Relaxed point defects in ScNa3Ge2Se6 (P312)

Each is one defect in a periodic cell, named by the atoms that it adds and removes. Nearby atoms may have rearranged, and its site needn't be the most stable one. Unless it was free, the lattice is the bulk crystal's, which may come from another functional.

One interstitial Sc atom (Ge8Na12Sc5Se24, charge +2, atomic moments summing to 0.7 μB), relaxed in r2SCAN+rVV10:
49
Lattice="-6.7807 0 7.486 -6.7807 0 -7.486 0 -11.7446 0" pbc="T T T"
Na -6.758 -3.803 -7.429
Se -7.768 -6.069 -5.542
Se -7.708 -9.711 -5.419
Se -7.942 -1.907 -5.407
Ge -6.68 -0.006 -4.816
Na -10.069 -9.925 -3.756
Sc -6.741 -7.868 -3.685
Na -6.726 -3.925 -3.661
Sc -10.1 -1.992 -3.739
Ge -10.138 -5.944 -2.76
Ge -6.729 -0.065 -2.415
Se -1.95 -8.019 -1.982
Ge -3.21 -5.926 -1.961
Se -9.156 -3.938 -1.981
Se -2.121 -3.75 -1.97
Se -2.174 -0.116 -1.988
Se -8.913 -7.858 -1.861
Se -5.391 -1.931 -1.885
Se -9.013 -0.249 -1.9
Se -5.762 -9.679 -1.78
Se -5.784 -6.109 -1.766
Na -10.198 -10.013 0.035
Na -3.192 -9.909 0.016
Na -13.446 -7.972 0.007
Sc -6.767 -7.843 0.006
Na -6.69 -3.803 0.03
Na -10.195 -2.021 0.049
Na -3.18 -1.964 -0.004
Na -10.262 -5.857 0.125
Se -7.695 -9.699 1.836
Se -4.644 -7.844 1.792
Se -4.303 -3.849 1.899
Se -8.002 -1.93 1.94
Se -4.392 -0.214 1.926
Se -7.897 -6.126 1.976
Se -11.203 -0.192 2.043
Se -11.376 -7.79 2.158
Se -11.091 -3.929 2.158
Ge -3.303 -5.924 2.322
Ge -6.675 -0.058 2.465
Ge -10.143 -5.943 3.058
Na -6.673 -3.931 3.673
Na -10.12 -9.852 3.756
Sc -6.727 -7.915 3.793
Sc -10.055 -1.985 3.815
Ge -6.692 -0.004 4.872
Se -5.583 -9.743 5.441
Se -5.606 -6.053 5.47
Se -5.443 -1.924 5.451

One interstitial Ge atom (Ge9Na12Sc4Se24, charge +2), relaxed in r2SCAN+rVV10:
49
Lattice="-6.7807 0 7.486 -6.7807 0 -7.486 0 -11.7446 0" pbc="T T T"
Se -7.761 -9.769 -5.563
Se -7.889 -6.027 -5.516
Se -8.012 -1.9 -5.466
Ge -6.822 -0.03 -4.638
Na -10.165 -9.787 -3.736
Sc -6.75 -7.779 -3.747
Na -6.769 -3.949 -3.722
Sc -10.16 -1.998 -3.731
Ge -10.153 -5.871 -2.551
Ge -3.376 -5.882 -2.563
Ge -6.769 -11.736 -2.273
Se -8.868 -7.781 -2.016
Se -2.108 -7.79 -1.986
Se -5.651 -6.022 -1.97
Se -9.146 -3.813 -1.975
Se -2.347 -3.825 -1.997
Se -2.272 -0.126 -2.045
Se -5.731 -9.662 -1.933
Se -5.486 -1.937 -1.934
Se -9.091 -0.128 -1.9
Ge -13.385 -11.568 0.024
Na -3.455 -9.692 0.003
Na -10.032 -9.631 -0.021
Na -6.752 -7.786 -0.002
Na -13.555 -4.025 -0.003
Na -6.751 -3.95 -0.002
Na -10.144 -2.02 0.003
Na -3.357 -1.986 -0.008
Se -7.791 -9.666 1.923
Se -8.047 -1.933 1.928
Se -11.375 -0.09 1.914
Se -4.438 -0.135 1.923
Se -11.442 -7.776 1.951
Se -4.667 -7.789 2.021
Se -7.889 -6.009 1.956
Se -11.204 -3.817 1.974
Se -4.391 -3.806 1.981
Ge -6.753 -11.741 2.295
Ge -10.174 -5.872 2.534
Ge -3.392 -5.87 2.554
Na -10.171 -9.739 3.711
Sc -6.805 -7.76 3.719
Na -6.761 -3.94 3.731
Sc -10.154 -2.042 3.744
Ge -6.814 -0.044 4.658
Se -5.659 -6.032 5.507
Se -5.553 -1.873 5.519
Se -5.788 -9.807 5.585
Na -6.779 -7.745 7.473

One interstitial Ge atom (Ge9Na12Sc4Se24, charge +4), relaxed in r2SCAN+rVV10:
49
Lattice="-6.7807 0 7.486 -6.7807 0 -7.486 0 -11.7446 0" pbc="T T T"
Na -6.764 -3.802 -7.435
Se -7.752 -6.04 -5.547
Se -7.716 -9.704 -5.426
Se -7.956 -1.88 -5.4
Ge -6.679 -11.74 -4.814
Sc -6.753 -7.874 -3.77
Na -10.081 -9.943 -3.71
Na -6.738 -3.901 -3.665
Sc -10.114 -1.991 -3.727
Ge -10.099 -5.96 -2.778
Ge -6.757 -0.095 -2.388
Ge -3.278 -5.952 -2.203
Se -9.141 -3.939 -2.005
Se -2.203 -0.176 -1.969
Se -2.003 -7.901 -1.881
Se -8.794 -7.825 -1.874
Se -2.274 -3.871 -1.853
Se -5.406 -1.94 -1.865
Se -9.032 -0.256 -1.872
Se -5.719 -9.697 -1.794
Se -5.638 -6.162 -1.677
Na -10.202 -9.981 0.024
Na -3.157 -9.968 0.05
Ge -6.522 -8.053 -0.034
Na -13.419 -7.913 0.037
Na -10.214 -2.044 0.042
Na -3.239 -1.976 0.047
Na -10.152 -5.847 0.057
Na -6.71 -3.799 0.068
Se -7.638 -9.644 1.765
Se -4.651 -7.841 1.804
Se -4.335 -3.847 1.936
Se -7.904 -6.081 2.03
Se -8.036 -1.92 1.973
Se -4.409 -0.203 1.956
Se -11.355 -7.839 2.122
Se -11.13 -3.923 2.118
Se -11.202 -0.198 2.057
Ge -3.291 -5.898 2.298
Ge -6.694 -0.043 2.426
Ge -10.161 -5.94 2.886
Na -6.719 -3.917 3.747
Na -10.084 -9.844 3.789
Sc -6.729 -7.822 3.805
Sc -10.101 -1.998 3.814
Ge -6.737 -11.714 4.885
Se -5.678 -9.683 5.442
Se -5.478 -1.875 5.438
Se -5.561 -6.061 5.484

One interstitial Ge atom (Ge9Na12Sc4Se24, charge -2), loosely relaxed in r2SCAN+rVV10:
49
Lattice="-6.7807 0 7.486 -6.7807 0 -7.486 0 -11.7446 0" pbc="T T T"
Na -6.812 -7.786 -7.373
Se -7.867 -6.014 -5.414
Se -7.757 -9.739 -5.281
Se -7.877 -1.963 -5.338
Ge -6.724 -0.036 -4.539
Sc -10.125 -1.998 -3.789
Na -10.245 -9.814 -3.652
Sc -6.846 -7.816 -3.612
Na -6.753 -3.977 -3.64
Na -3.635 -9.802 -3.444
Ge -10.252 -5.861 -2.588
Ge -3.38 -5.861 -2.46
Se -2.25 -3.829 -1.999
Se -5.315 -2.067 -1.992
Ge -6.719 -0.097 -2.036
Se -2.199 -0.137 -2.042
Se -8.991 -7.756 -1.916
Se -9.197 -3.837 -1.949
Se -9.131 -0.182 -1.934
Se -2.157 -7.744 -1.788
Se -5.666 -6.013 -1.833
Se -5.836 -9.614 -1.727
Na -13.485 -3.914 0.023
Na -6.795 -3.906 0.012
Na -10.27 -1.981 0.016
Na -3.081 -2.024 -0.025
Na -10.369 -9.817 0.052
Na -3.273 -9.836 0.104
Na -6.995 -7.754 0.171
Ge -6.591 -0.301 0.765
Se -4.245 -0.324 1.82
Se -4.371 -3.808 1.901
Se -8.002 -1.976 1.872
Se -4.695 -7.889 2.034
Se -11.232 -3.816 2.037
Se -11.555 -7.693 2.111
Se -7.869 -5.801 2.067
Se -11.281 -0.123 2.097
Se -8.585 -9.165 2.184
Ge -6.507 -10.322 2.434
Ge -3.429 -5.9 2.483
Ge -10.165 -5.832 2.62
Na -6.681 -3.825 3.726
Sc -10.048 -1.916 3.703
Sc -6.852 -7.89 3.766
Ge -6.747 -11.552 4.612
Se -5.531 -1.767 5.326
Se -5.738 -5.951 5.534
Se -5.809 -9.613 5.706

One interstitial Ge atom (Ge9Na12Sc4Se24, charge -4), loosely relaxed in r2SCAN+rVV10:
49
Lattice="-6.7807 0 7.486 -6.7807 0 -7.486 0 -11.7446 0" pbc="T T T"
Se -7.849 -9.567 -5.718
Se -7.888 -5.899 -5.727
Se -8.054 -1.849 -5.587
Ge -6.77 -11.635 -4.798
Sc -6.749 -7.79 -3.976
Na -6.834 -3.899 -3.971
Sc -10.104 -1.922 -3.74
Sc -3.662 -1.718 -3.745
Ge -5.462 -11.688 -2.581
Ge -10.141 -5.865 -2.647
Ge -3.403 -5.818 -2.628
Se -5.499 -9.227 -2.288
Se -5.717 -5.924 -2.164
Se -8.86 -7.791 -2.13
Se -2.083 -7.736 -2.109
Se -8.961 -0.144 -2.139
Se -9.003 -3.9 -2.042
Se -2.33 -3.819 -2.044
Se -2.66 -0.013 -1.973
Se -5.635 -2.576 -1.837
Ge -6.864 -0.654 -0.706
Na -10.106 -9.875 -0.211
Na -3.444 -9.706 -0.1
Na -6.782 -7.832 -0.14
Na -10.056 -1.919 -0.11
Na -3.433 -1.976 -0.045
Na -6.899 -3.959 0.169
Se -11.381 -7.684 1.73
Se -11.28 -0.069 1.669
Se -4.65 -7.716 1.819
Se -11.21 -3.757 1.838
Se -7.881 -6.01 1.882
Se -4.434 -3.803 1.928
Se -7.656 -9.74 2
Se -4.602 -0.205 2.089
Se -8.149 -1.877 2.283
Ge -3.372 -5.826 2.433
Ge -10.175 -5.787 2.451
Ge -6.817 -0.04 3.122
Na -10.091 -9.724 3.456
Na -3.302 -9.789 3.566
Sc -6.715 -7.852 3.69
Na -6.797 -3.919 3.687
Se -5.522 -9.469 5.311
Se -5.645 -5.906 5.404
Se -5.396 -2.126 5.384
Ge -6.746 -11.72 5.715
Na -6.728 -7.792 7.306
Na -6.761 -3.756 7.372

One interstitial Ge atom (Ge9Na12Sc4Se24, charge +3, atomic moments summing to 0.7 μB), relaxed in r2SCAN+rVV10:
49
Lattice="-6.7807 0 7.486 -6.7807 0 -7.486 0 -11.7446 0" pbc="T T T"
Na -6.763 -3.809 -7.432
Se -7.762 -6.039 -5.551
Se -7.709 -9.707 -5.442
Se -7.956 -1.893 -5.405
Ge -6.683 0 -4.821
Sc -6.744 -7.873 -3.756
Na -10.085 -9.922 -3.72
Na -6.734 -3.911 -3.668
Sc -10.108 -1.989 -3.724
Ge -10.114 -5.947 -2.791
Ge -6.747 -0.065 -2.41
Ge -3.276 -5.942 -2.234
Se -9.141 -3.934 -2.001
Se -2.201 -0.18 -1.956
Se -2.017 -7.894 -1.876
Se -8.832 -7.818 -1.936
Se -2.269 -3.862 -1.862
Se -5.416 -1.932 -1.883
Se -9.026 -0.23 -1.885
Se -5.726 -9.683 -1.812
Se -5.626 -6.118 -1.745
Na -10.177 -9.98 0.036
Ge -6.596 -7.99 0.005
Na -13.431 -7.915 0.027
Na -10.144 -5.87 0.042
Na -6.703 -3.809 0.047
Na -10.179 -2.017 0.045
Na -3.247 -1.967 0.043
Na -3.19 -9.953 0.053
Se -4.639 -7.853 1.84
Se -7.671 -9.687 1.852
Se -4.341 -3.842 1.921
Se -7.872 -6.085 2.026
Se -8.025 -1.94 1.99
Se -4.415 -0.209 1.967
Se -11.349 -7.826 2.104
Se -11.12 -3.924 2.099
Se -11.202 -0.196 2.056
Ge -3.303 -5.899 2.306
Ge -6.696 -0.061 2.488
Ge -10.134 -5.938 2.868
Na -10.085 -9.847 3.79
Sc -6.725 -7.871 3.81
Na -6.707 -3.916 3.753
Sc -10.1 -1.992 3.812
Ge -6.721 -0.009 4.906
Se -5.671 -9.716 5.473
Se -5.573 -6.06 5.479
Se -5.454 -1.911 5.481

One interstitial Ge atom (Ge9Na12Sc4Se24, charge -1, atomic moments summing to 0.6 μB), loosely relaxed in r2SCAN+rVV10:
49
Lattice="-6.7807 0 7.486 -6.7807 0 -7.486 0 -11.7446 0" pbc="T T T"
Na -6.801 -7.76 -7.376
Se -7.773 -9.698 -5.39
Se -7.919 -6.027 -5.401
Se -7.87 -1.998 -5.427
Ge -6.715 -0.015 -4.865
Sc -10.112 -2.016 -3.782
Na -10.206 -9.835 -3.632
Sc -6.836 -7.81 -3.622
Na -6.749 -3.969 -3.637
Na -3.629 -9.794 -3.438
Ge -10.251 -5.88 -2.529
Ge -6.725 -0.048 -2.462
Ge -3.401 -5.844 -2.44
Se -2.31 -3.802 -1.954
Se -5.369 -1.956 -2.03
Se -2.212 -0.12 -1.996
Se -8.974 -7.773 -1.905
Se -9.184 -3.853 -1.948
Se -9.029 -0.225 -1.946
Se -5.877 -9.685 -1.76
Se -2.184 -7.73 -1.76
Se -5.691 -6.019 -1.839
Na -10.314 -9.784 0.014
Na -13.505 -3.899 0.035
Na -6.809 -3.897 0.038
Na -10.188 -2.013 0.047
Na -3.157 -1.981 0.002
Na -3.304 -9.833 0.117
Na -6.957 -7.738 0.181
Ge -6.467 -0.478 0.71
Se -4.392 -3.844 1.92
Se -4.192 -0.268 1.95
Se -11.24 -3.814 2.045
Se -7.983 -1.933 2.042
Se -11.223 -0.094 2.002
Se -4.751 -7.927 2.088
Se -11.532 -7.702 2.114
Se -7.875 -5.783 2.101
Se -8.524 -9.135 2.218
Ge -6.666 -10.558 2.436
Ge -3.464 -5.93 2.552
Ge -10.174 -5.821 2.643
Sc -10.049 -1.919 3.716
Sc -6.883 -7.807 3.842
Na -6.694 -3.822 3.802
Ge -6.758 -11.556 4.704
Se -5.487 -1.734 5.362
Se -5.736 -5.933 5.588
Se -5.795 -9.585 5.674

One interstitial Ge atom (Ge9Na12Sc4Se24, charge -3, atomic moments summing to 0.7 μB), loosely relaxed in r2SCAN+rVV10:
49
Lattice="-6.7807 0 7.486 -6.7807 0 -7.486 0 -11.7446 0" pbc="T T T"
Na -6.819 -7.789 -7.379
Se -7.867 -6.011 -5.424
Se -7.747 -9.722 -5.282
Se -7.866 -1.963 -5.344
Ge -6.732 -0.034 -4.482
Sc -10.113 -1.956 -3.758
Na -6.772 -3.967 -3.66
Na -10.233 -9.803 -3.649
Sc -6.815 -7.822 -3.588
Na -3.641 -9.804 -3.484
Ge -10.244 -5.86 -2.589
Ge -3.374 -5.84 -2.458
Se -2.196 -3.848 -1.978
Se -5.305 -2.136 -2.026
Se -9.22 -0.158 -1.954
Se -2.218 -0.112 -2.035
Se -8.981 -7.749 -1.912
Se -9.196 -3.836 -1.936
Ge -6.732 -0.079 -1.942
Se -5.789 -9.515 -1.775
Se -2.16 -7.751 -1.815
Se -5.665 -5.933 -1.844
Na -10.381 -9.848 0.029
Na -13.489 -3.916 0.03
Na -6.786 -3.85 0.021
Na -10.28 -1.963 0.022
Na -3.114 -2.022 -0.028
Na -3.276 -9.823 0.092
Na -6.953 -7.733 0.146
Ge -6.518 -0.445 0.795
Se -4.377 -3.795 1.917
Se -8.053 -2.014 1.947
Se -4.17 -0.275 1.885
Se -4.694 -7.897 2.041
Se -11.244 -3.829 2.02
Se -8.578 -9.185 2.136
Se -11.547 -7.681 2.091
Se -7.865 -5.815 2.053
Se -11.295 -0.125 2.095
Ge -6.508 -10.367 2.389
Ge -3.427 -5.89 2.48
Ge -10.16 -5.825 2.616
Sc -6.854 -7.926 3.738
Na -6.69 -3.855 3.719
Sc -10.094 -1.921 3.739
Ge -6.76 -11.565 4.602
Se -5.58 -1.804 5.32
Se -5.731 -5.967 5.524
Se -5.822 -9.618 5.694

One interstitial Se atom (Ge8Na12Sc4Se25, charge +2), loosely relaxed in r2SCAN+rVV10:
49
Lattice="-6.7807 0 7.486 -6.7807 0 -7.486 0 -11.7446 0" pbc="T T T"
Se -6.835 -6.051 -5.465
Se -8.018 -1.893 -5.498
Se -7.781 -9.649 -5.418
Ge -6.753 -11.73 -4.9
Na -3.399 -9.883 -3.663
Sc -3.364 -1.904 -3.695
Na -6.693 -3.765 -3.639
Sc -6.741 -7.997 -3.472
Ge -10.165 -5.893 -2.519
Ge -3.402 -5.856 -2.485
Ge -6.755 -0.034 -2.506
Se -8.95 -7.826 -1.958
Se -9.14 -3.846 -2.049
Se -2.383 -3.791 -1.971
Se -9.044 -0.162 -1.969
Se -2.176 -7.81 -1.948
Se -5.681 -6.012 -1.902
Se -5.466 -1.9 -1.906
Se -2.235 -0.154 -1.923
Se -5.704 -9.766 -1.83
Na -13.369 -3.711 -0.056
Na -10.174 -9.922 -0.04
Na -6.879 -7.87 0.04
Na -6.846 -3.891 -0.008
Na -10.109 -1.953 -0.023
Na -3.343 -1.936 0.022
Na -3.338 -9.836 0.055
Se -2.09 -5.562 0.965
Se -4.499 -0.134 1.944
Se -7.895 -9.729 2.001
Se -4.818 -7.913 1.997
Se -11.48 -7.718 2.036
Se -7.88 -6.031 2.002
Se -4.536 -3.769 1.96
Se -11.105 -3.747 2.004
Se -8.033 -1.957 1.995
Se -11.266 -0.139 1.969
Ge -6.793 -0.019 2.522
Ge -3.778 -5.936 2.594
Ge -10.115 -5.792 2.607
Na -3.397 -9.837 3.741
Sc -3.374 -1.909 3.723
Sc -6.851 -7.906 3.785
Na -6.83 -3.932 3.814
Ge -6.757 -0.03 4.916
Se -5.719 -9.743 5.477
Se -5.677 -6.054 5.527
Se -5.457 -1.916 5.468
Na -6.768 -8.057 7.397

One interstitial Se atom (Ge8Na12Sc4Se25, charge +4), relaxed in r2SCAN+rVV10:
49
Lattice="-6.7807 0 7.486 -6.7807 0 -7.486 0 -11.7446 0" pbc="T T T"
Se -6.456 -5.184 -6.906
Se -7.814 -9.696 -5.377
Se -8.018 -6.289 -5.388
Se -8.113 -1.855 -5.398
Ge -6.782 -11.739 -4.853
Na -10.168 -9.862 -3.71
Na -6.803 -3.912 -3.725
Na -3.316 -9.85 -3.589
Sc -6.648 -8.005 -3.548
Sc -3.338 -1.738 -3.539
Ge -3.435 -5.885 -2.533
Ge -10.048 -5.893 -2.377
Ge -6.793 -0.038 -2.429
Se -5.702 -6.033 -1.954
Se -9.133 -3.806 -1.997
Se -2.493 -3.8 -2.038
Se -5.54 -1.975 -1.998
Se -8.88 -7.839 -1.939
Se -2.042 -7.678 -1.886
Se -9.07 -0.184 -1.918
Se -5.71 -9.79 -1.814
Se -2.193 -0.138 -1.77
Na -0.567 -2.622 -0.372
Na -10.167 -9.933 0.031
Na -13.423 -8.12 0.019
Na -6.856 -3.915 0
Na -10.227 -1.975 0.017
Na -3.608 -1.976 0.04
Na -3.333 -9.787 0.094
Na -6.763 -7.859 0.054
Se -11.389 -4.206 1.668
Se -7.884 -9.714 1.953
Se -4.656 -7.838 2.035
Se -7.888 -6.029 1.987
Se -4.525 -3.796 2.017
Se -8.153 -1.968 2.024
Se -11.298 -0.227 2.043
Se -4.574 -0.156 1.955
Se -11.412 -8.044 2.078
Ge -3.621 -5.834 2.545
Ge -6.871 -0.024 2.491
Ge -10.148 -6.148 2.559
Sc -6.85 -7.93 3.711
Sc -3.421 -1.889 3.738
Na -6.867 -3.894 3.786
Ge -6.746 -11.71 4.882
Se -5.707 -9.698 5.441
Se -5.592 -6.03 5.373
Se -5.443 -1.854 5.427

One interstitial Se atom (Ge8Na12Sc4Se25, charge -2), loosely relaxed in r2SCAN+rVV10:
49
Lattice="-6.7807 0 7.486 -6.7807 0 -7.486 0 -11.7446 0" pbc="T T T"
Na -6.773 -3.857 -7.455
Se -7.757 -9.707 -5.485
Se -7.902 -6.012 -5.517
Se -8.009 -1.924 -5.506
Ge -6.761 -0.027 -4.762
Na -6.791 -3.923 -3.753
Na -3.41 -9.782 -3.686
Sc -6.77 -7.85 -3.743
Sc -3.391 -1.972 -3.688
Ge -3.434 -5.867 -2.476
Ge -10.156 -5.834 -2.542
Se -9.336 -0.022 -2.526
Ge -6.856 -0.004 -2.285
Se -5.715 -9.62 -2.024
Se -8.928 -7.788 -2.015
Se -9.13 -3.777 -2.001
Se -5.498 -1.995 -2.019
Se -2.25 -0.132 -1.992
Se -2.146 -7.755 -1.867
Se -5.737 -5.993 -1.941
Se -2.377 -3.872 -1.852
Na -10.087 -9.913 -0.022
Na -3.38 -9.812 -0.024
Na -13.525 -7.885 0.036
Na -6.889 -7.88 0.04
Na -6.866 -3.765 0.045
Na -10.109 -1.908 0.005
Na -3.381 -1.936 -0.022
Se -7.797 -0.127 -0.02
Se -4.471 -3.851 1.901
Se -4.496 -0.126 1.871
Se -11.419 -7.774 1.996
Se -4.724 -7.716 1.95
Se -7.895 -5.949 2.031
Se -11.251 -3.839 1.979
Se -11.253 -0.152 2.034
Ge -6.865 -0.032 2.228
Se -7.866 -9.484 2.258
Se -8.061 -2.223 2.366
Ge -3.41 -5.851 2.534
Ge -10.181 -5.845 2.599
Na -3.488 -9.634 3.565
Sc -3.455 -1.966 3.621
Sc -6.789 -7.805 3.856
Na -6.727 -4.039 3.91
Ge -6.767 -0.016 4.72
Se -5.754 -9.705 5.477
Se -5.537 -1.927 5.466
Se -5.621 -5.995 5.648

One interstitial Se atom (Ge8Na12Sc4Se25, charge -4), loosely relaxed in r2SCAN+rVV10:
49
Lattice="-6.7807 0 7.486 -6.7807 0 -7.486 0 -11.7446 0" pbc="T T T"
Se -7.834 -5.993 -5.534
Se -7.994 -9.681 -5.389
Se -8.102 -1.975 -5.408
Ge -6.729 -11.718 -5.137
Na -10.188 -9.826 -3.691
Sc -6.755 -7.862 -3.734
Na -6.829 -3.924 -3.662
Sc -3.401 -2.009 -3.65
Na -3.278 -9.609 -3.51
Ge -3.389 -5.829 -3.16
Ge -6.823 -0.025 -2.651
Ge -10.168 -5.878 -2.516
Se -2.069 -7.597 -2.103
Se -5.606 -6.034 -2.118
Se -2.382 -3.881 -2.054
Se -9.119 -0.176 -1.958
Se -5.83 -9.724 -1.905
Se -8.936 -7.801 -1.904
Se -9.129 -3.844 -1.901
Se -5.585 -1.913 -1.881
Se -2.328 -0.094 -1.847
Na -13.559 -7.982 -0.001
Na -6.702 -7.772 -0.021
Na -6.743 -3.938 -0.007
Na -13.532 -3.743 -0.022
Na -3.36 -1.995 0.009
Na -10.324 -9.858 0.103
Na -3.434 -9.847 0.054
Na -10.326 -1.879 0.078
Se -12.596 -0.074 0.069
Ge -10.252 -5.823 1.658
Se -4.536 -7.826 1.938
Se -7.665 -5.961 1.903
Se -4.384 -3.871 1.922
Se -7.798 -9.7 1.967
Se -8.059 -1.908 2.015
Se -4.555 -0.163 2.037
Se -11.559 -8.034 2.108
Se -11.411 -3.54 2.105
Ge -3.335 -5.892 2.544
Se -11.048 -11.687 2.595
Ge -6.835 -0.006 2.788
Sc -6.817 -7.751 3.609
Na -6.848 -3.995 3.635
Sc -3.414 -1.975 3.741
Se -5.731 -9.475 5.249
Se -5.528 -2.181 5.17
Ge -6.742 -11.724 5.297
Se -5.67 -5.959 5.536

One interstitial Se atom (Ge8Na12Sc4Se25, charge +1, atomic moments summing to 0.7 μB), relaxed in r2SCAN+rVV10:
49
Lattice="-6.7807 0 7.486 -6.7807 0 -7.486 0 -11.7446 0" pbc="T T T"
Se -7.773 -9.676 -5.451
Se -6.867 -6.112 -5.536
Se -8.044 -1.931 -5.486
Ge -6.782 -0.014 -4.904
Na -6.703 -3.858 -3.676
Sc -3.388 -1.926 -3.705
Na -3.362 -9.892 -3.638
Sc -6.677 -7.994 -3.546
Ge -10.136 -5.858 -2.597
Ge -3.378 -5.876 -2.496
Ge -6.782 -0.051 -2.509
Se -8.908 -7.784 -2.029
Se -9.133 -3.814 -2.046
Se -2.414 -3.784 -1.963
Se -9.071 -0.141 -1.964
Se -2.118 -7.811 -1.947
Se -5.652 -6.046 -1.892
Se -5.502 -1.931 -1.922
Se -2.254 -0.176 -1.89
Se -5.722 -9.786 -1.839
Na -13.449 -8.037 -0.064
Na -10.158 -9.872 -0.008
Na -6.872 -7.87 0.036
Na -6.876 -3.903 0.005
Na -13.361 -3.754 -0.031
Na -10.13 -1.95 -0.008
Na -3.345 -9.793 0.052
Na -3.405 -2.001 0.065
Se -2.084 -5.54 0.892
Se -7.875 -9.716 2.011
Se -4.784 -7.844 1.997
Se -7.857 -6.015 2.011
Se -11.091 -3.796 2.002
Se -8.073 -1.911 2.004
Se -11.287 -0.155 1.987
Se -4.506 -0.102 1.962
Se -11.317 -7.864 2.097
Se -4.715 -3.689 2.055
Ge -3.774 -5.802 2.516
Ge -6.8 -0.004 2.548
Ge -10.109 -5.863 2.602
Na -3.384 -9.793 3.729
Sc -3.417 -1.911 3.734
Sc -6.815 -7.876 3.774
Na -6.889 -3.91 3.854
Ge -6.776 -0.018 4.943
Se -5.705 -9.734 5.476
Se -5.634 -6.044 5.507
Se -5.485 -1.899 5.519

One interstitial Se atom (Ge8Na12Sc4Se25, charge -1, atomic moments summing to 0.7 μB), relaxed in r2SCAN+rVV10:
49
Lattice="-6.7807 0 7.486 -6.7807 0 -7.486 0 -11.7446 0" pbc="T T T"
Na -6.749 -7.887 -7.451
Na -6.801 -3.89 -7.455
Se -7.762 -9.706 -5.457
Se -7.898 -6.021 -5.516
Se -8.034 -1.902 -5.476
Ge -6.766 -0.017 -4.769
Na -6.806 -3.935 -3.751
Na -3.404 -9.767 -3.69
Sc -6.769 -7.839 -3.725
Sc -3.402 -1.961 -3.706
Ge -3.414 -5.852 -2.497
Ge -10.16 -5.824 -2.541
Se -9.319 -11.694 -2.415
Ge -6.789 -0.027 -2.306
Se -5.443 -2.028 -2.051
Se -8.918 -7.758 -1.996
Se -9.153 -3.757 -1.984
Se -2.272 -0.115 -1.993
Se -5.737 -9.643 -1.95
Se -2.13 -7.751 -1.91
Se -5.71 -5.991 -1.942
Se -2.34 -3.849 -1.913
Se -7.823 -0.489 -0.064
Na -10.081 -9.908 -0.01
Na -3.369 -9.776 -0.01
Na -6.861 -7.806 0.021
Na -6.852 -3.761 0.014
Na -10.266 -1.978 0.008
Na -3.368 -1.935 -0.021
Se -4.719 -7.7 1.943
Se -4.446 -3.822 1.921
Se -4.508 -0.1 1.9
Se -11.43 -7.783 2.01
Se -7.905 -5.964 2.016
Se -11.254 -3.839 1.98
Se -11.26 -0.14 2.034
Se -7.852 -9.534 2.121
Ge -6.852 -11.732 2.33
Se -8.016 -2.178 2.326
Ge -3.402 -5.839 2.54
Ge -10.192 -5.852 2.587
Na -3.477 -9.585 3.592
Sc -3.456 -1.951 3.666
Sc -6.797 -7.8 3.813
Na -6.698 -4.05 3.876
Ge -6.788 -11.736 4.784
Se -5.766 -9.692 5.472
Se -5.567 -1.918 5.456
Se -5.63 -6.02 5.616

One interstitial Se atom (Ge8Na12Sc4Se25, charge -3, atomic moments summing to 0.7 μB), relaxed in r2SCAN+rVV10:
49
Lattice="-6.7807 0 7.486 -6.7807 0 -7.486 0 -11.7446 0" pbc="T T T"
Na -6.782 -3.854 -7.445
Se -7.78 -9.705 -5.531
Se -7.897 -6.004 -5.52
Se -8.032 -1.916 -5.549
Ge -6.77 -0.022 -4.772
Na -6.81 -3.911 -3.783
Na -3.386 -9.789 -3.72
Sc -6.753 -7.871 -3.742
Sc -3.404 -1.98 -3.694
Ge -3.446 -5.853 -2.474
Ge -10.136 -5.844 -2.537
Se -9.382 -0.009 -2.502
Ge -6.85 -11.741 -2.277
Se -5.667 -9.579 -2.063
Se -5.493 -2.05 -2.067
Se -8.919 -7.812 -2.02
Se -9.127 -3.774 -1.998
Se -2.27 -0.131 -1.983
Se -2.159 -7.752 -1.868
Se -5.75 -5.952 -1.946
Se -2.357 -3.885 -1.826
Na -10.035 -9.957 -0.032
Na -3.405 -9.837 -0.027
Na -13.526 -7.885 0.035
Na -6.859 -7.875 0.018
Na -6.866 -3.685 0.048
Na -3.43 -1.95 -0.03
Na -10.084 -1.89 0.001
Se -7.755 -0.155 0.028
Se -4.488 -3.841 1.936
Se -4.516 -0.132 1.866
Se -11.402 -7.779 1.98
Se -4.724 -7.706 1.961
Se -7.888 -5.934 2.038
Se -11.263 -3.846 1.955
Se -11.246 -0.151 2.001
Se -7.832 -9.452 2.247
Ge -6.89 -0.047 2.26
Se -8.071 -2.288 2.411
Ge -3.405 -5.84 2.536
Ge -10.181 -5.84 2.593
Na -3.497 -9.653 3.544
Sc -3.455 -1.936 3.645
Sc -6.8 -7.786 3.859
Na -6.709 -4.05 3.948
Ge -6.776 -0.02 4.751
Se -5.757 -9.699 5.486
Se -5.56 -1.937 5.51
Se -5.601 -6.005 5.66
